Relaxed surfaces of SiFe2Pt (F-43m)

Miller indices refer to the conventional cell with roughly a = 5.9 Å. A slab's termination, or an adsorbate's site, needn't be the most stable one. Unless it was free, the lattice is the bulk crystal's, which may come from another functional.

A (110) slab (10 Fe, 5 Pt and 5 Si atoms, net moment 28.2 μB), relaxed in r2SCAN:
20
Lattice="4.1573 0 0 0 5.8793 0 0 0 22.5346" pbc="T T F"
Fe 0 2.898 7.007
Si 0 5.846 7.134
Fe 2.079 1.402 7.198
Pt 2.079 4.428 7.18
Si 2.079 2.962 9.131
Fe 2.079 0.025 9.227
Pt 0 1.504 9.209
Fe 0 4.4 9.187
Si 0 0.031 11.267
Fe 2.079 1.52 11.267
Fe 0 2.965 11.267
Pt 2.079 4.408 11.267
Fe 2.079 0.025 13.307
Pt 0 1.504 13.326
Fe 0 4.4 13.348
Si 2.079 2.962 13.403
Fe 2.079 1.402 15.337
Pt 2.079 4.428 15.354
Si 0 5.846 15.401
Fe 0 2.898 15.528

A (331) slab (16 Fe, 8 Pt and 8 Si atoms, net moment 45.7 μB), relaxed in r2SCAN with the first 12 atoms held:
32
Lattice="4.1573 0 0 2.0786 9.0606 0 0 0 24.6732" pbc="T T F"
Pt 2.079 5.246 10.482
Fe 4.157 3.815 10.819
Fe 2.079 2.384 11.156
Si 4.157 0.954 11.494
Pt 4.157 8.584 11.831
Fe 2.079 7.153 12.168
Fe 4.157 5.722 12.505
Si 2.079 4.292 12.842
Pt 4.157 2.861 13.18
Fe 2.079 1.431 13.517
Fe 0 0 13.854
Si 4.157 7.63 14.191
Fe 2.078 1.157 7.268
Si 2.078 8.898 7.537
Pt 4.157 7.604 7.922
Fe 2.078 6.105 8.056
Fe 4.157 4.742 8.529
Si 2.078 3.349 8.731
Pt 4.157 2.005 8.89
Fe 2.078 0.538 9.547
Fe 2.078 8.113 9.865
Si 4.157 6.676 10.159
Pt 2.078 6.233 14.507
Fe 4.156 4.792 14.787
Fe 2.078 3.335 15.184
Si 4.156 1.853 15.663
Pt 2.077 0.461 15.882
Fe 2.077 8.066 16.34
Fe 4.156 6.614 16.455
Si 2.077 5.271 16.876
Pt 4.156 3.866 17.09
Fe 2.077 2.466 17.448

A (111) slab (6 Fe, 3 Pt and 3 Si atoms, net moment 17.8 μB), relaxed in r2SCAN with the first 4 atoms held:
12
Lattice="4.1573 0 0 -2.0786 3.6003 0 0 0 23.5546" pbc="T T F"
Fe 0 0 10.504
Si 0 2.4 11.353
Pt 2.079 1.2 12.202
Fe 0 0 13.05
Fe 2.079 1.2 7.332
Si 0 0 7.981
Pt 0 2.4 8.605
Fe 2.079 1.2 9.704
Fe 0 2.4 13.919
Si 2.079 1.2 14.872
Pt 0 0 15.581
Fe 0 2.4 16.358

A (210) slab (32 Fe, 16 Pt and 16 Si atoms, net moment 90.5 μB), relaxed in r2SCAN:
64
Lattice="5.8793 0 0 0 13.1465 0 0 0 24.7372" pbc="T T F"
Fe 2.066 5.012 6.956
Si 0.09 3.836 7.33
Fe 4.465 2.033 7.938
Fe 1.386 8.889 7.86
Fe 0.251 6.388 8.04
Pt 4.635 8.554 8.006
Pt 1.52 2.031 8.079
Si 2.873 6.88 8.256
Fe 3.073 0.015 8.427
Si 0.035 0.101 8.484
Pt 4.113 4.79 8.456
Fe 4.527 11.139 8.985
Pt 1.508 11.283 9.035
Fe 1.458 4.632 9.228
Fe 2.889 9.241 9.722
Si 3.055 2.768 9.806
Fe 5.633 2.933 9.83
Si 0.119 9.253 9.843
Pt 1.485 7.135 10.322
Fe 4.469 7.155 10.317
Fe 1.528 0.675 10.466
Pt 4.448 0.707 10.508
Fe 3.145 5.167 10.928
Fe 0.015 11.843 11.008
Si 2.908 11.843 11.033
Si 5.793 5.199 11.054
Pt 1.488 3.254 11.709
Fe 1.469 9.882 11.742
Pt 4.386 9.88 11.695
Fe 4.415 3.284 11.913
Si 2.962 7.853 12.259
Fe 5.878 7.888 12.272
Si 0.023 1.35 12.478
Fe 2.938 1.315 12.465
Fe 1.475 5.918 12.824
Pt 4.427 5.949 13.028
Pt 1.446 12.469 13.042
Fe 4.409 12.467 12.995
Si 2.854 4.003 13.683
Fe 2.955 10.506 13.729
Si 5.848 10.506 13.705
Fe 0.206 4.035 13.809
Pt 1.508 8.495 14.229
Fe 4.467 8.527 14.272
Fe 1.53 2.048 14.421
Pt 4.425 2.067 14.415
Fe 2.693 6.27 14.907
Si 0.115 6.434 14.931
Si 3.059 13.096 14.895
Fe 5.829 13.109 15.015
Fe 4.398 4.571 15.509
Pt 4.447 11.066 15.702
Fe 1.587 11.21 15.753
Pt 1.173 4.412 16.282
Si 2.975 9.101 16.254
Fe 0.134 9.187 16.31
Si 5.812 2.322 16.481
Pt 1.696 0.648 16.731
Fe 3.191 2.815 16.697
Pt 4.46 7.172 16.658
Fe 1.526 7.17 16.799
Fe 4.326 0.314 16.877
Si 3.029 5.367 17.407
Fe 5.005 4.191 17.781
